Relaxed structures: Cs2LuScTe4

In Cs2LuScTe4, every Te atom was replaced by S or Se. Each began in the structure of Cs2LuScTe4, and the atoms and the lattice relaxed within its symmetry.

Cs2LuScTe4 (R-3m), relaxed in HSE06:
{"group": "R-3m", "cell": {"a": 4.414, "c": 53.005}, "sites": [["Cs", "6c", 0, 0, 0.2511], ["Lu", "3b", 0, 0, 0.5], ["Sc", "3a", 0, 0, 0], ["Te", "6c", 0, 0, 0.1349], ["Te", "6c", 0, 0, 0.3628]]}

Cs2LuScTe4 (R-3m), relaxed in PBEsol:
{"group": "R-3m", "cell": {"a": 4.341, "c": 52.275}, "sites": [["Cs", "6c", 0, 0, 0.249], ["Lu", "3a", 0, 0, 0], ["Sc", "3b", 0, 0, 0.5], ["Te", "6c", 0, 0, 0.1368], ["Te", "6c", 0, 0, 0.3653]]}

Cs2LuScTe4 (R-3m), relaxed in r2SCAN:
{"group": "R-3m", "cell": {"a": 4.411, "c": 53.165}, "sites": [["Cs", "6c", 0, 0, 0.2491], ["Lu", "3a", 0, 0, 0], ["Sc", "3b", 0, 0, 0.5], ["Te", "6c", 0, 0, 0.1371], ["Te", "6c", 0, 0, 0.3649]]}

Cs2LuScTe4 (R-3m), relaxed in HSEsol:
{"group": "R-3m", "cell": {"a": 4.353, "c": 52.375}, "sites": [["Cs", "6c", 0, 0, 0.249], ["Lu", "3a", 0, 0, 0], ["Sc", "3b", 0, 0, 0.5], ["Te", "6c", 0, 0, 0.137], ["Te", "6c", 0, 0, 0.3653]]}

Cs2LuScS4 (R-3m), relaxed in PBEsol:
{"group": "R-3m", "cell": {"a": 3.891, "c": 47.209}, "sites": [["Cs", "6c", 0, 0, 0.2511], ["Lu", "3b", 0, 0, 0.5], ["S", "6c", 0, 0, 0.1359], ["S", "6c", 0, 0, 0.3619], ["Sc", "3a", 0, 0, 0]]}

Cs2LuScS4 (R-3m), relaxed in r2SCAN:
{"group": "R-3m", "cell": {"a": 3.94, "c": 47.991}, "sites": [["Cs", "6c", 0, 0, 0.249], ["Lu", "3a", 0, 0, 0], ["S", "6c", 0, 0, 0.1384], ["S", "6c", 0, 0, 0.3637], ["Sc", "3b", 0, 0, 0.5]]}

Cs2LuScS4 (R-3m), relaxed in HSEsol:
{"group": "R-3m", "cell": {"a": 3.9, "c": 47.301}, "sites": [["Cs", "6c", 0, 0, 0.2511], ["Lu", "3b", 0, 0, 0.5], ["S", "6c", 0, 0, 0.1359], ["S", "6c", 0, 0, 0.3618], ["Sc", "3a", 0, 0, 0]]}

Cs2LuScSe4 (R-3m), relaxed in PBEsol:
{"group": "R-3m", "cell": {"a": 4.051, "c": 49.036}, "sites": [["Cs", "6c", 0, 0, 0.251], ["Lu", "3b", 0, 0, 0.5], ["Sc", "3a", 0, 0, 0], ["Se", "6c", 0, 0, 0.1353], ["Se", "6c", 0, 0, 0.3626]]}

Cs2LuScSe4 (R-3m), relaxed in r2SCAN:
{"group": "R-3m", "cell": {"a": 4.103, "c": 49.826}, "sites": [["Cs", "6c", 0, 0, 0.249], ["Lu", "3a", 0, 0, 0], ["Sc", "3b", 0, 0, 0.5], ["Se", "6c", 0, 0, 0.1378], ["Se", "6c", 0, 0, 0.3643]]}

Cs2LuScSe4 (R-3m), relaxed in HSEsol:
{"group": "R-3m", "cell": {"a": 4.06, "c": 49.117}, "sites": [["Cs", "6c", 0, 0, 0.2511], ["Lu", "3b", 0, 0, 0.5], ["Sc", "3a", 0, 0, 0], ["Se", "6c", 0, 0, 0.1353], ["Se", "6c", 0, 0, 0.3624]]}
